Relaxed structures: I4/mmm In(110) on I4/mmm Pt2Si(112)

6 cells of In(110) on 3 of Pt2Si(112), with [1-1-1] along [1-31]; the film is strained by +4.1% and −1.2% in the plane and −2.4% along its normal. The learned potential PET-MAD placed the film on the substrate, for up to three pairs of terminations. DFT then relaxed up to 6 Å on each side of the interface, with the rest of the substrate held and the rest of the film rigid, and the same atoms of each slab alone.

The interface (In30Pt36Si18), relaxed in r2SCAN+rVV10:
84
Lattice="4.0764 5.569 0 -8.1529 5.569 0 0 0 35.84" pbc="T T F"
Si -1.663 2.789 7.126
Si -5.739 8.358 7.126
Si -1.663 8.358 7.126
Pt 0.376 1.43 7.239
Pt -3.699 4.143 7.243
Pt 0.377 4.143 7.243
Pt -3.7 6.999 7.239
Pt 0.376 6.999 7.239
Pt -3.699 9.712 7.243
Si -7.79 5.572 9.13
Si -3.714 5.572 9.13
Si 0.363 5.572 9.13
Pt -1.672 1.387 9.197
Pt -5.749 4.185 9.2
Pt -1.672 4.186 9.2
Pt 2.404 4.186 9.2
Pt -5.748 6.956 9.197
Pt -1.672 6.956 9.197
Pt 0.334 1.393 11.191
Si -1.706 2.785 11.184
Pt -3.743 4.177 11.19
Pt 0.334 4.177 11.19
Pt -3.742 6.962 11.191
Pt 0.334 6.962 11.191
Si -5.783 8.354 11.184
Si -1.706 8.354 11.184
Pt -3.743 9.746 11.19
Pt -1.745 1.4 13.208
Pt -5.823 4.173 13.205
Pt -1.739 4.173 13.205
Pt 2.333 4.169 13.213
Si -7.858 5.569 13.201
Si -3.784 5.573 13.189
Si 0.298 5.569 13.193
Pt -5.832 6.974 13.215
Pt -1.748 6.972 13.196
Pt 0.217 1.41 15.2
Pt -3.867 4.18 15.176
Pt 0.217 4.171 15.191
Pt -3.852 6.994 15.168
Pt 0.205 6.991 15.165
Pt -3.868 9.742 15.198
Si -1.822 2.802 15.335
Si -1.819 8.383 15.338
Si -5.896 8.349 15.369
Si -4.102 5.605 17.09
Si -0.008 5.603 17.097
Si 4.068 5.571 17.13
Pt -2.03 1.391 17.376
Pt -2.044 4.213 17.404
Pt 2.015 4.204 17.441
Pt -2.047 6.974 17.412
Pt -6.115 4.205 17.456
Pt -6.145 6.966 17.482
In -4.024 2.825 18.799
In -0.076 2.785 18.828
In -4.088 8.375 18.813
In 1.907 5.359 19.939
In -5.925 5.524 19.921
In -2.024 5.754 19.853
In -0.025 1.049 21.436
In 0.289 7.293 21.551
In -5.538 8.373 21.583
In -2.517 8.498 21.62
In -0.416 4.026 21.713
In -3.849 4.962 21.995
In -0.59 0.965 24.232
In -3.307 2.822 24.232
In 1.449 3.75 24.232
In -6.025 4.678 24.232
In -1.269 5.606 24.232
In -3.987 7.463 24.232
In -0.928 3.28 26.512
In -3.646 5.137 26.512
In 1.11 6.065 26.512
In -6.363 6.993 26.512
In -1.608 7.921 26.512
In -4.325 9.778 26.512
In -0.588 0.964 28.792
In -3.306 2.82 28.792
In 1.45 3.749 28.792
In -6.024 4.677 28.792
In -1.268 5.605 28.792
In -3.985 7.461 28.792

The strained slab of I4/mmm In(110) alone (In30), relaxed in r2SCAN+rVV10:
30
Lattice="4.0764 5.569 0 -8.1529 5.569 0 0 0 22.4" pbc="T T F"
In -6.142 5.022 6.449
In -0.736 1.268 6.457
In -3.433 3.154 6.456
In 1.343 4.108 6.457
In -1.399 5.929 6.459
In -4.121 7.781 6.465
In -1.018 3.593 8.758
In -3.74 5.449 8.79
In 1.008 6.385 8.791
In -6.472 7.319 8.763
In -1.704 8.242 8.758
In -4.401 10.094 8.784
In -0.585 1.234 11.215
In -3.303 3.09 11.215
In 1.453 4.019 11.215
In -6.02 4.947 11.215
In -1.264 5.875 11.215
In -3.982 7.731 11.215
In -0.924 3.549 13.494
In -3.641 5.406 13.494
In 1.115 6.334 13.494
In -6.359 7.262 13.494
In -1.603 8.19 13.494
In -4.321 10.046 13.494
In -0.584 1.233 15.775
In -3.301 3.089 15.775
In 1.455 4.017 15.775
In -6.019 4.946 15.775
In -1.263 5.874 15.775
In -3.981 7.73 15.775
